Relaxed structures: FeGe on CdTe(001)

The contact is strained to fit the semiconductor's face, in one or more orientations, and the learned potential PET-MAD chose the terminations. DFT then relaxed each cell, with the semiconductor's middle held.

A periodic cell with two interfaces (Cd14Fe24Ge24Te16), relaxed in r2SCAN:
78
Lattice="4.6391 4.6391 0 -4.6391 4.6391 0 3.9884 -0.2661 39.0298" pbc="T T T"
Cd -2.32 2.32 0
Cd 2.32 2.32 0
Te -2.32 4.639 1.64
Te 2.32 4.639 1.64
Cd 0 4.639 3.28
Cd 4.639 4.639 3.28
Te 0 2.32 4.92
Te 0 6.959 4.92
Cd 2.307 2.319 6.566
Cd 2.307 6.959 6.566
Te -2.156 4.635 8.205
Te 2.483 4.635 8.205
Cd 0.32 4.505 9.996
Cd 4.959 4.504 9.995
Te -1.182 2.26 11.183
Te 3.456 2.261 11.184
Ge -2.726 4.364 12.526
Ge 1.913 4.364 12.527
Fe -0.386 4.976 12.79
Fe 4.253 4.976 12.792
Fe -1.405 2.813 13.868
Fe 3.234 2.814 13.867
Ge 0.995 1.871 14.014
Ge 0.995 6.509 14.014
Fe 0.807 4.046 14.962
Fe 5.446 4.046 14.96
Ge -1.443 5.033 14.965
Ge 3.196 5.033 14.967
Fe 1.84 1.68 16.387
Ge -0.535 2.677 16.381
Ge 4.104 2.678 16.382
Fe 1.839 6.319 16.387
Ge 1.701 4.078 17.312
Ge 1.7 8.717 17.311
Fe -0.506 5.088 17.42
Fe 4.133 5.088 17.421
Fe 3.086 2.716 18.637
Fe 3.086 7.355 18.635
Ge 0.851 1.732 18.863
Ge 0.85 6.371 18.864
Ge -1.459 4.918 19.69
Ge 3.18 4.919 19.689
Fe 0.769 3.939 19.884
Fe 5.407 3.939 19.885
Fe 1.824 1.57 21.114
Fe 1.824 6.209 21.115
Ge 4.023 2.585 21.247
Ge 4.023 7.225 21.247
Fe -0.493 4.969 22.149
Fe 4.145 4.97 22.149
Ge 1.779 3.986 22.16
Ge 1.779 8.625 22.161
Ge 0.86 1.604 23.589
Fe 3.089 2.594 23.606
Ge 0.86 6.243 23.589
Fe 3.09 7.233 23.605
Ge -1.27 4.773 24.568
Ge 3.369 4.773 24.568
Fe 0.961 3.849 24.682
Fe 5.599 3.849 24.682
Fe 1.963 1.716 25.775
Fe 1.963 6.355 25.775
Ge 4.262 2.292 26.046
Ge 4.262 6.931 26.046
Te 1.699 4.337 27.506
Te 6.338 4.337 27.506
Cd -0.598 4.376 29.176
Cd 4.041 4.376 29.176
Te 3.984 2.057 30.819
Te 3.984 6.696 30.819
Cd 1.664 2.053 32.469
Cd 1.664 6.693 32.469
Te 1.669 4.373 34.109
Te 6.308 4.373 34.109
Cd -0.651 4.373 35.749
Cd 3.988 4.373 35.749
Te 3.988 2.053 37.39
Te 3.988 6.692 37.39
